Relaxed structures from a DFT study of H2O adsorbed on a free sheet of graphene

They can include metastable forms and reference structures, such as a clean host or a free molecule. Learned potentials proposed many of the starting structures, and made any amorphous part.

A slab (C50H2O), relaxed in r2SCAN+rVV10 with the first atom held:
53
Lattice="12.2736 0 0 -6.1368 10.6293 0 0 0 17" pbc="T T F"
C 0 0 5.001
C 2.455 0.001 4.997
C 4.909 0.001 4.995
C 7.364 0.001 4.996
C 9.818 0.001 4.999
C 0 1.418 4.991
C 2.455 1.418 4.992
C 4.909 1.418 4.994
C 7.364 1.418 4.996
C 9.818 1.418 4.996
C -1.228 2.128 4.991
C 1.228 2.128 4.986
C 3.682 2.127 4.992
C 6.136 2.127 4.995
C 8.591 2.127 4.995
C -1.227 3.545 4.987
C 1.227 3.545 4.984
C 3.681 3.544 4.991
C 6.136 3.544 4.994
C 8.591 3.544 4.994
C -2.455 4.253 4.991
C 0 4.253 4.985
C 2.454 4.253 4.989
C 4.909 4.253 4.994
C 7.364 4.253 4.995
C -2.455 5.67 4.992
C 0 5.67 4.989
C 2.454 5.67 4.992
C 4.909 5.67 4.995
C 7.364 5.67 4.996
C -3.682 6.378 4.995
C -1.227 6.378 4.992
C 1.227 6.378 4.992
C 3.681 6.378 4.995
C 6.136 6.378 4.997
C -3.682 7.796 4.997
C -1.228 7.795 4.994
C 1.227 7.795 4.995
C 3.682 7.795 4.998
C 6.137 7.795 5
C -4.91 8.504 5
C -2.455 8.504 4.997
C 0 8.504 4.995
C 2.454 8.504 4.997
C 4.909 8.504 5.001
C -4.909 9.921 5
C -2.455 9.921 4.997
C 0 9.921 4.995
C 2.454 9.921 4.998
C 4.909 9.921 5.001
H 0.044 2.057 7.421
O 0.361 2.651 8.108
H -0.252 2.526 8.836

A slab (C50H2O), relaxed in r2SCAN+rVV10 with the first atom held:
53
Lattice="12.2736 0 0 -6.1368 10.6293 0 0 0 17" pbc="T T F"
C 0 0 5.001
C 2.455 0 5.002
C 4.91 0 5.001
C 7.365 0.001 4.997
C 9.819 0.001 4.996
C 0 1.417 4.997
C 2.455 1.417 5.001
C 4.91 1.417 5
C 7.365 1.417 4.995
C 9.818 1.417 4.99
C -1.228 2.125 4.991
C 1.227 2.126 4.999
C 3.682 2.126 5.001
C 6.137 2.126 4.998
C 8.592 2.126 4.989
C -1.227 3.543 4.992
C 1.228 3.543 4.999
C 3.682 3.543 5.001
C 6.137 3.543 4.998
C 8.591 3.542 4.991
C -2.456 4.252 4.992
C 0.001 4.252 4.998
C 2.455 4.252 5.001
C 4.91 4.252 5
C 7.364 4.252 4.996
C -2.455 5.67 4.998
C 0.001 5.67 5
C 2.455 5.669 5.001
C 4.91 5.669 5.001
C 7.364 5.669 4.999
C -3.682 6.378 5
C -1.227 6.378 5
C 1.228 6.378 5.001
C 3.682 6.378 5.002
C 6.137 6.378 5.001
C -3.682 7.795 5.002
C -1.227 7.795 5.002
C 1.228 7.795 5.001
C 3.682 7.795 5.001
C 6.137 7.795 5.002
C -4.909 8.504 5.003
C -2.455 8.504 5.002
C 0 8.504 5.001
C 2.455 8.504 5
C 4.909 8.504 5.002
C -4.909 9.921 5.003
C -2.454 9.921 5.002
C 0 9.921 5
C 2.455 9.921 4.998
C 4.909 9.921 5
H -1.823 3.183 7.436
O 9.964 2.773 8.158
H 9.443 3.489 8.529

A slab (C50H2O), relaxed in r2SCAN+rVV10 with the first atom held:
53
Lattice="12.2736 0 0 -6.1368 10.6293 0 0 0 17" pbc="T T F"
C 0 0 5.001
C 2.455 -0.001 5.007
C 4.909 -0.001 5.008
C 7.363 -0.001 5.006
C 9.818 0 5
C -0.001 1.417 4.998
C 2.454 1.417 5.006
C 4.909 1.417 5.008
C 7.364 1.417 5.005
C 9.818 1.418 4.997
C -1.228 2.126 4.996
C 1.227 2.126 5.003
C 3.682 2.125 5.007
C 6.136 2.125 5.007
C 8.591 2.126 5.002
C -1.228 3.542 5
C 1.227 3.543 5.004
C 3.682 3.542 5.007
C 6.136 3.542 5.007
C 8.591 3.542 5.004
C -2.455 4.251 5.003
C -0.001 4.251 5.003
C 2.454 4.251 5.006
C 4.909 4.251 5.007
C 7.364 4.251 5.006
C -2.455 5.668 5.006
C -0.001 5.668 5.006
C 2.454 5.668 5.007
C 4.909 5.668 5.008
C 7.364 5.668 5.007
C -3.683 6.377 5.008
C -1.228 6.377 5.007
C 1.227 6.377 5.007
C 3.681 6.377 5.008
C 6.136 6.376 5.008
C -3.682 7.794 5.008
C -1.228 7.794 5.008
C 1.227 7.794 5.008
C 3.681 7.794 5.007
C 6.137 7.794 5.008
C -4.91 8.502 5.008
C -2.455 8.503 5.008
C -0.001 8.503 5.008
C 2.454 8.502 5.007
C 4.909 8.502 5.006
C -4.91 9.92 5.006
C -2.455 9.92 5.008
C -0.001 9.92 5.008
C 2.453 9.92 5.005
C 4.909 9.92 5.002
H 10.641 0.179 7.517
H -0.292 0.532 8.127
O 11.045 0.735 8.19

A slab (C50H2O), relaxed in r2SCAN+rVV10 with the first atom held:
53
Lattice="12.2736 0 0 -6.1368 10.6293 0 0 0 17" pbc="T T F"
C 0 0 5.001
C 2.454 0 5.004
C 4.909 0 5.01
C 7.363 0 5.011
C 9.818 -0.001 5.008
C 0.001 1.417 4.996
C 2.454 1.417 5.001
C 4.909 1.417 5.009
C 7.363 1.417 5.012
C 9.818 1.417 5.007
C -1.227 2.126 4.998
C 1.227 2.126 4.995
C 3.681 2.126 5.005
C 6.136 2.126 5.011
C 8.591 2.126 5.011
C -1.227 3.544 4.999
C 1.227 3.543 4.996
C 3.681 3.543 5.005
C 6.136 3.543 5.011
C 8.591 3.543 5.009
C -2.455 4.252 5.005
C 0 4.252 4.997
C 2.454 4.251 5.002
C 4.908 4.252 5.009
C 7.363 4.252 5.011
C -2.455 5.669 5.007
C 0 5.668 5.003
C 2.454 5.668 5.005
C 4.909 5.669 5.008
C 7.364 5.669 5.01
C -3.682 6.378 5.009
C -1.228 6.377 5.006
C 1.227 6.377 5.005
C 3.681 6.377 5.007
C 6.136 6.377 5.009
C -3.682 7.795 5.008
C -1.228 7.795 5.008
C 1.227 7.794 5.008
C 3.682 7.794 5.008
C 6.136 7.795 5.007
C -4.91 8.503 5.007
C -2.455 8.503 5.008
C -0.001 8.503 5.009
C 2.454 8.503 5.009
C 4.909 8.503 5.007
C -4.91 9.921 5.004
C -2.455 9.921 5.008
C -0.001 9.92 5.011
C 2.454 9.92 5.01
C 4.909 9.92 5.005
H -0.829 2.32 7.551
O -0.089 2.666 8.061
H -0.362 2.574 8.977
